Relaxed structures from a DFT study of interstitial O in a stack of amorphous SiO2 between Ru(0001) electrodes with 1.1 more O per nm²

They can include metastable forms and reference structures, such as a clean host or a free molecule. Learned potentials proposed many of the starting structures, and made any amorphous part.

A periodic cell (O75Ru75Si36), relaxed in r2SCAN:
186
Lattice="9.7515 0 0 0.3751 9.7442 0 0.5397 -0.2174 29.5115" pbc="T T T"
Ru 9.442 0.488 0.029
Ru 1.23 5.757 0.026
Ru 6.47 6.991 0.033
Ru 9.09 7.672 0.049
Ru 7.218 9.583 0.004
Ru 1.942 8.362 0.074
Ru 6.5 1.393 1.945
Ru 3.767 0.705 1.953
Ru 1.952 2.708 2.017
Ru 4.55 3.412 1.958
Ru 5.325 5.951 2.046
Ru 1.181 0.124 2.08
Ru 9.08 2.047 2.057
Ru 7.194 4.006 2.053
Ru 9.821 4.645 2.077
Ru 2.694 5.288 2.087
Ru 7.94 6.6 2.082
Ru 0.785 7.23 2.122
Ru 3.468 7.877 2.087
Ru 6.088 8.547 2.076
Ru 8.704 9.191 2.081
Ru 4.947 1.832 3.811
Ru 9.448 0.542 4.231
Ru 2.334 1.196 4.194
Ru 7.579 2.482 4.199
Ru 0.459 3.128 4.239
Ru 3.081 3.783 4.194
Ru 5.702 4.433 4.203
Ru 8.326 5.071 4.23
Ru 1.212 5.719 4.232
Ru 3.832 6.381 4.237
Ru 6.449 7.029 4.25
Ru 1.959 8.334 4.228
Ru 4.577 8.986 4.197
Ru 7.208 9.639 4.213
Ru 9.075 7.693 4.252
O 4.961 1.839 5.692
Ru 1.205 0.11 6.377
Ru 9.088 2.057 6.39
Ru 1.973 2.702 6.391
Ru 7.199 3.994 6.402
Ru 9.835 4.649 6.376
Ru 2.697 5.29 6.407
Ru 5.329 5.953 6.398
Ru 7.967 6.579 6.364
Ru 0.851 7.246 6.366
Ru 3.464 7.899 6.39
Ru 6.073 8.569 6.395
Ru 8.706 9.192 6.389
Ru 3.722 0.64 6.527
Ru 4.56 3.507 6.544
Ru 6.605 1.362 6.554
Ru 9.477 0.565 8.45
Ru 0.484 3.122 8.45
Ru 1.248 5.762 8.441
Ru 6.494 7.073 8.445
Ru 9.077 7.698 8.419
Ru 2.307 1.21 8.508
Ru 7.609 2.486 8.507
Ru 3.048 3.786 8.508
Ru 5.715 4.439 8.512
Ru 8.337 5.065 8.472
Ru 3.81 6.387 8.465
Ru 1.96 8.325 8.451
Ru 4.542 8.943 8.506
Ru 7.252 9.623 8.526
Ru 4.946 1.842 8.561
O 7.792 7.82 10.093
O 8.073 5.186 10.441
Si 8.076 6.614 11.181
O 9.537 6.864 11.875
O 6.858 6.691 12.246
O 5.509 8.944 12.63
O 2.684 0.579 12.866
O 4.289 6.554 12.999
Si 5.689 7.375 13.097
O 1.821 5.644 13.16
Si 0.705 6.844 13.194
O 1.52 8.225 13.388
Si 4.198 0.238 13.453
O 4.951 1.609 13.883
Si 3.297 5.605 13.869
O 4.037 4.159 14.003
Si 2.384 9.379 14.065
O 9.417 6.797 14.438
O 6.165 7.331 14.629
O 0.416 2.749 14.729
O 7.966 4.471 14.747
O 3.896 9.05 14.659
Si 4.375 2.81 14.842
O 1.186 0.382 15.24
O 2.986 2.281 15.441
O 2.975 6.165 15.362
Si 8.687 5.818 15.461
Si 9.037 3.537 15.56
Si 1.458 1.922 15.68
O 5.399 3.029 16.083
O 9.766 4.871 16.237
Si 6.269 7.252 16.22
O 7.714 6.573 16.487
O 8.493 2.544 16.746
Si 3.452 6.552 16.841
O 6.272 8.74 16.823
O 5.078 6.366 16.883
O 1.19 2.327 17.237
O 3.131 8.102 17.205
Si 5.623 2.744 17.671
O 6.299 1.297 17.971
Si 9.537 2.603 18.032
O 2.673 5.701 17.996
Si 6.199 9.529 18.225
O 4.174 2.838 18.391
O 6.576 3.842 18.351
O 9.191 4.032 18.736
Si 3.404 8.668 18.701
O 4.307 -0.114 18.761
O 2.133 9.531 19.122
O 9.576 1.526 19.243
Si 7.715 4.459 19.295
O 7.393 6.038 19.306
O 7.046 8.716 19.326
Si 2.814 6 19.607
O 3.701 7.375 19.664
Si 3.633 3.076 19.89
Si 1.187 1.014 19.988
O 2.249 2.248 20.103
Si 7.547 7.418 20.127
O 3.434 4.65 20.21
O 9.115 7.626 20.378
O 1.545 6.341 20.531
O 7.7 3.861 20.803
O 4.799 2.665 20.952
O 0.823 0.39 21.417
Si 10.053 6.832 21.42
O 6.792 7.216 21.552
O 9.37 5.505 22.052
Si 8.481 4.159 22.18
O 3.608 1.02 22.447
Si 4.664 2.247 22.496
O 10.263 7.886 22.632
O 9.4 2.908 22.68
Si 1.277 9.311 22.797
Si 6.698 7.865 23.027
O 7.752 9.128 23.072
O 5.999 1.632 23.156
O 5.219 8.48 23.212
O 7.34 4.353 23.298
O 2.7 8.723 23.271
O 4.142 3.483 23.413
Si 4.048 9.53 23.488
O 0.545 0.702 23.914
Si 6.943 0.64 24.013
Si 9.509 2.11 24.101
O 6.938 6.758 24.19
O 8.06 1.615 24.617
Si 7.052 5.198 24.636
O 3.779 0.522 24.927
Si 4.188 4.114 24.906
O 3.238 5.395 25.075
O 6.261 -0.162 25.229
O 10.101 3.119 25.228
O 5.689 4.594 25.273
O 8.222 4.969 25.718
O 3.616 2.979 25.95
Si 9.621 4.328 26.24
O 0.926 5.564 26.213
Si 3.799 1.42 26.255
O 2.701 7.656 26.302
Si 2.469 6.031 26.361
Si 6.326 9.541 26.799
O 5.252 1.294 27.051
O 2.707 0.595 27.17
O 5.039 8.553 27.197
Si 3.327 8.651 27.456
O 7.682 9.206 27.532
O 9.461 3.727 27.744
O 3.045 5.445 27.78
Ru 5.454 1.649 29.422
Ru 2.798 0.988 29.464
Ru 8.113 2.306 29.491
Ru 0.935 2.947 29.493
Ru 3.602 3.594 29.468
Ru 6.262 4.229 29.498
Ru 8.878 4.857 29.493
Ru 4.315 6.116 29.505
Ru 5.132 8.67 29.508

A periodic cell (O75Ru75Si36), relaxed in r2SCAN:
186
Lattice="9.7515 0 0 0.3751 9.7442 0 0.5397 -0.2174 29.5115" pbc="T T T"
Ru 9.444 0.504 0.01
Ru 7.552 2.522 0.015
Ru 3.082 3.828 0.001
Ru 5.71 4.462 0.021
Ru 1.25 5.769 -0.003
Ru 6.459 7.014 0.039
Ru 9.089 7.699 0.045
Ru 4.589 8.929 0.023
Ru 7.208 9.619 0.048
Ru 1.949 8.368 0.065
Ru 3.839 0.761 2.019
Ru 6.431 1.426 2.033
Ru 9.055 2.039 2.045
Ru 1.941 2.718 2.01
Ru 4.594 3.354 2.025
Ru 9.811 4.683 2.043
Ru 1.165 0.112 2.06
Ru 7.195 4.023 2.058
Ru 2.697 5.338 2.067
Ru 5.332 5.968 2.054
Ru 7.931 6.62 2.075
Ru 0.785 7.235 2.105
Ru 3.473 7.9 2.091
Ru 6.084 8.552 2.089
Ru 8.711 9.212 2.081
Ru 2.383 1.022 4.107
Ru 0.269 3.2 4.117
Ru 3.212 3.923 4.111
Ru 9.458 0.564 4.231
Ru 4.944 1.856 4.221
Ru 7.566 2.478 4.235
Ru 5.709 4.442 4.239
Ru 8.35 5.125 4.226
Ru 1.207 5.72 4.228
Ru 3.836 6.401 4.238
Ru 6.457 7.042 4.25
Ru 1.937 8.337 4.231
Ru 4.611 9.016 4.229
Ru 7.2 9.647 4.241
Ru 9.081 7.695 4.252
O 1.951 2.714 4.918
Ru 1.215 0.114 6.42
Ru 3.816 0.762 6.425
Ru 6.446 1.425 6.412
Ru 9.083 2.077 6.425
Ru 7.212 4.018 6.384
Ru 9.822 4.653 6.427
Ru 2.713 5.304 6.443
Ru 5.316 5.958 6.39
Ru 7.964 6.597 6.368
Ru 0.851 7.255 6.372
Ru 3.456 7.926 6.384
Ru 6.073 8.568 6.375
Ru 8.719 9.226 6.377
Ru 4.572 3.381 6.451
Ru 1.948 2.715 6.817
Ru 7.556 2.482 8.448
Ru 6.485 7.099 8.434
Ru 9.063 7.736 8.411
Ru 7.22 9.667 8.441
Ru 9.457 0.569 8.456
Ru 4.949 1.857 8.467
Ru 5.698 4.426 8.458
Ru 8.314 5.085 8.464
Ru 1.25 5.746 8.471
Ru 3.83 6.423 8.457
Ru 1.969 8.339 8.453
Ru 4.559 8.991 8.454
Ru 2.359 1.091 8.598
Ru 0.374 3.178 8.598
Ru 3.162 3.894 8.59
O 7.796 7.802 10.088
O 8.107 5.165 10.441
Si 8.084 6.597 11.174
O 9.542 6.859 11.872
O 6.858 6.666 12.23
O 5.511 8.92 12.631
O 2.684 0.55 12.87
O 4.289 6.53 12.992
Si 5.691 7.347 13.088
O 1.819 5.619 13.153
Si 0.704 6.82 13.194
O 1.524 8.196 13.405
Si 4.201 0.212 13.456
O 4.951 1.585 13.885
Si 3.296 5.581 13.862
O 4.035 4.135 13.993
Si 2.388 9.353 14.073
O 9.409 6.763 14.431
O 6.168 7.294 14.619
O 0.408 2.718 14.728
O 7.957 4.439 14.747
O 3.902 9.026 14.664
Si 4.373 2.79 14.839
O 1.19 0.358 15.247
O 2.982 2.264 15.437
O 2.973 6.138 15.356
Si 8.68 5.789 15.458
Si 9.03 3.507 15.56
Si 1.456 1.9 15.68
O 5.394 3.015 16.081
O 9.76 4.843 16.233
Si 6.267 7.228 16.211
O 7.709 6.545 16.485
O 8.49 2.516 16.749
Si 3.447 6.528 16.836
O 6.271 8.72 16.807
O 5.074 6.348 16.878
O 1.188 2.307 17.237
O 3.117 8.077 17.199
Si 5.621 2.728 17.669
O 6.292 1.277 17.959
Si 9.535 2.581 18.033
O 2.67 5.674 17.991
Si 6.194 9.508 18.209
O 4.174 2.822 18.393
O 6.575 3.823 18.351
O 4.301 -0.137 18.742
O 9.19 4.012 18.734
Si 3.398 8.646 18.692
O 2.13 9.509 19.12
O 9.575 1.506 19.244
Si 7.715 4.441 19.295
O 7.396 6.021 19.311
O 7.041 8.695 19.31
Si 2.808 5.98 19.601
O 3.698 7.354 19.656
Si 3.633 3.058 19.892
Si 1.188 0.994 19.988
O 2.25 2.227 20.1
Si 7.543 7.406 20.124
O 3.425 4.632 20.21
O 9.109 7.624 20.382
O 1.536 6.328 20.518
O 7.7 3.843 20.804
O 4.799 2.652 20.955
O 0.83 0.375 21.42
Si 10.051 6.823 21.416
O 6.781 7.218 21.547
O 9.364 5.498 22.046
Si 8.482 4.148 22.178
O 3.601 1.023 22.459
Si 4.666 2.243 22.502
O 10.275 7.872 22.631
O 9.405 2.902 22.68
Si 1.28 9.301 22.803
Si 6.696 7.863 23.024
O 7.755 9.122 23.077
O 5.996 1.618 23.165
O 5.222 8.485 23.219
O 7.341 4.343 23.297
O 2.702 8.723 23.291
O 4.155 3.486 23.416
Si 4.05 9.533 23.5
O 0.539 0.695 23.916
Si 6.947 0.633 24.022
Si 9.511 2.107 24.102
O 6.934 6.751 24.182
O 8.061 1.617 24.619
Si 7.061 5.194 24.633
O 3.796 0.526 24.937
Si 4.202 4.119 24.907
O 3.263 5.411 25.064
O 6.282 -0.172 25.247
O 10.106 3.119 25.226
O 5.706 4.584 25.283
O 8.245 4.985 25.703
O 3.619 2.989 25.953
Si 9.638 4.339 26.232
O 0.953 5.566 26.206
Si 3.813 1.432 26.262
Si 2.494 6.048 26.349
O 2.722 7.675 26.293
Si 5.967 -0.188 26.818
O 5.268 1.312 27.055
O 2.723 0.61 27.179
O 5.054 8.57 27.219
Si 3.339 8.667 27.456
O 7.691 9.233 27.57
O 9.466 3.748 27.739
O 3.08 5.471 27.764
Ru 2.812 0.984 29.491
Ru 5.467 1.658 29.45
Ru 0.935 2.955 29.493
Ru 8.862 4.862 29.486
Ru 4.331 6.131 29.499
